Relaxed structures from a DFT study of these cases:
- solid Ga(CH2tBu)2(acac) (CH2tBu has SMILES CC(C)(C)[CH2-]); molecular crystal, 2 formula units per primitive cell, hypothetical packing copied from the In analogue
- gaseous Ga(CH2tBu)2(acac) (CH2tBu has SMILES CC(C)(C)[CH2-]); 2 formula units per primitive cell, hypothetical packing copied from the In analogue

They can include metastable forms, forms that only their symmetry keeps from distorting, and reference structures, such as a clean host or a free molecule. Many lattices were held, and may come from another functional.

The crystal (GaC15H29O2), relaxed in rev-vdW-DF2 with the lattice free:
{"group": "P-1", "cell": {"a": 9.466, "b": 9.611, "c": 9.735, "alpha": 101.65, "beta": 92.93, "gamma": 106.44}, "sites": [["C", "2i", 0.0008, 0.8395, 0.7147], ["C", "2i", 0.1401, 0.5111, 0.692], ["C", "2i", 0.1402, 0.3178, 0.8289], ["C", "2i", 0.1597, 0.1559, 0.2767], ["C", "2i", 0.1643, 0.0464, 0.1394], ["C", "2i", 0.2069, 0.1001, 0.4034], ["C", "2i", 0.2269, 0.473, 0.8094], ["C", "2i", 0.2396, 0.5865, 0.949], ["C", "2i", 0.2615, 0.3135, 0.2792], ["C", "2i", 0.3232, 0.7223, 0.3432], ["C", "2i", 0.3736, 0.8735, 0.5926], ["C", "2i", 0.3824, 0.4707, 0.7701], ["C", "2i", 0.3837, 0.7482, 0.495], ["C", "2i", 0.3973, 0.0457, 0.8297], ["C", "2i", 0.4171, 0.9084, 0.7384], ["Ga", "2i", 0.4801, 0.3551, 0.2837], ["H", "2i", 0.0098, 0.7628, 0.6169], ["H", "2i", 0.0268, 0.5064, 0.7178], ["H", "2i", 0.0291, 0.3162, 0.8596], ["H", "2i", 0.0405, 0.8014, 0.8048], ["H", "2i", 0.0761, 0.951, 0.7156], ["H", "2i", 0.0864, 0.9352, 0.134], ["H", "2i", 0.1252, 0.2324, 0.7302], ["H", "2i", 0.1286, 0.5854, 0.9798], ["H", "2i", 0.1298, 0.9904, 0.4059], ["H", "2i", 0.1308, 0.4319, 0.5901], ["H", "2i", 0.1322, 0.0854, 0.0468], ["H", "2i", 0.1936, 0.6241, 0.6777], ["H", "2i", 0.1992, 0.2852, 0.9119], ["H", "2i", 0.2074, 0.1782, 0.5037], ["H", "2i", 0.2212, 0.6267, 0.32], ["H", "2i", 0.2235, 0.3517, 0.1879], ["H", "2i", 0.2487, 0.3921, 0.3745], ["H", "2i", 0.2763, 0.0353, 0.1312], ["H", "2i", 0.2966, 0.8195, 0.3193], ["H", "2i", 0.299, 0.7003, 0.9405], ["H", "2i", 0.3002, 0.5591, 0.0347], ["H", "2i", 0.3119, 0.0125, 0.8995], ["H", "2i", 0.3194, 0.0889, 0.3987], ["H", "2i", 0.3257, 0.9495, 0.5516], ["H", "2i", 0.3636, 0.117, 0.7677], ["H", "2i", 0.3708, 0.3784, 0.6773], ["H", "2i", 0.4028, 0.6916, 0.2738], ["H", "2i", 0.4423, 0.4448, 0.8578], ["H", "2i", 0.4996, 0.8908, 0.1003], ["O", "2i", 0.4405, 0.6489, 0.5247], ["O", "2i", 0.4731, 0.8289, 0.8045]]}

A free molecule (15 C, 1 Ga, 29 H and 2 O atoms), relaxed in rev-vdW-DF2:
47
pbc="F F F"
H -1.156 -3.462 0.214
H -3.4 -1.896 -1.879
H -2.604 -3.481 -1.599
H -2.073 -2.404 -2.934
H 0.382 -2.261 3.054
H 1.709 -2.769 1.999
H 0.21 -3.754 2.072
H -0.313 2.552 3.077
H -0.277 0.797 2.771
H -1.488 1.487 3.887
H -3.487 0.701 0.769
H -3.422 0.454 2.534
H -2.204 -0.307 1.483
H -3.556 3.219 1.275
H -2.226 3.979 2.185
H -3.382 2.909 3.023
H 4.301 -0.73 -0.714
H 2.855 -0.402 0.281
H 3.888 0.943 -0.263
H 4.377 -0.061 -3.144
H 3.944 1.616 -2.719
H 2.968 0.721 -3.911
H 2.887 -1.962 -2.481
H 1.423 -1.179 -3.135
H 1.468 -1.713 -1.436
H -0.516 3.022 0.605
H -1.866 2.382 -0.331
H 0.962 1.299 -2.579
H 1.906 2.095 -1.32
O -1.231 -0.502 -1.307
O 0.502 -0.67 0.955
C -0.869 -2.421 0.072
C -1.46 -1.729 -1.003
C 0.057 -1.881 0.978
C -2.441 -2.438 -1.896
C 0.611 -2.733 2.085
C -0.943 1.656 2.944
C -2.806 0.603 1.631
C -2.824 3.059 2.083
C 3.462 -0.03 -0.558
C 3.531 0.625 -2.968
C 2.067 -1.263 -2.243
C -1.921 1.85 1.775
C 2.623 0.11 -1.837
C -1.146 2.124 0.47
C 1.478 1.119 -1.615
Ga 0.002 0.729 -0.349

A free molecule (15 C, 1 Ga, 29 H and 2 O atoms), relaxed in rev-vdW-DF2:
47
pbc="F F F"
H 1.431 2.899 -1.685
H -0.733 1.239 -3.8
H -0.141 2.885 -3.395
H -1.755 2.324 -2.846
H 3.698 1.611 0.558
H 2.66 2.663 1.531
H 3.13 3.171 -0.125
H 1.952 -0.624 -1.722
H 1.128 -1.75 -2.83
H 2.882 -1.902 -2.541
H 1.512 -4.801 -0.619
H 2.709 -4.301 -1.843
H 0.967 -4.242 -2.22
H 2.551 -3.151 1.022
H 2.711 -1.429 0.59
H 3.723 -2.654 -0.224
H -2.259 3.164 1.807
H -1.115 2.32 0.737
H -0.846 2.322 2.498
H -3.89 1.908 3.233
H -2.511 1.114 4.039
H -3.819 0.129 3.335
H -2.982 0.88 -0.271
H -4.151 1.787 0.728
H -4.103 0.008 0.805
H 0.074 -3.09 0.536
H -0.525 -2.637 -1.06
H -2.174 -1.165 1.937
H -0.898 -0.247 2.736
O -0.771 0.433 -1.289
O 1.272 0.581 0.699
C 1.004 2.033 -1.182
C -0.138 1.45 -1.76
C 1.639 1.592 -0.008
C -0.711 2.023 -3.027
C 2.853 2.316 0.504
C 1.915 -1.671 -2.062
C 1.713 -4.078 -1.425
C 2.719 -2.453 0.185
C -1.62 2.27 1.714
C -3.213 1.039 3.192
C -3.479 0.912 0.71
C 1.642 -2.634 -0.896
C -2.455 0.988 1.853
C 0.242 -2.386 -0.301
C -1.548 -0.259 1.839
Ga -0.29 -0.587 0.341
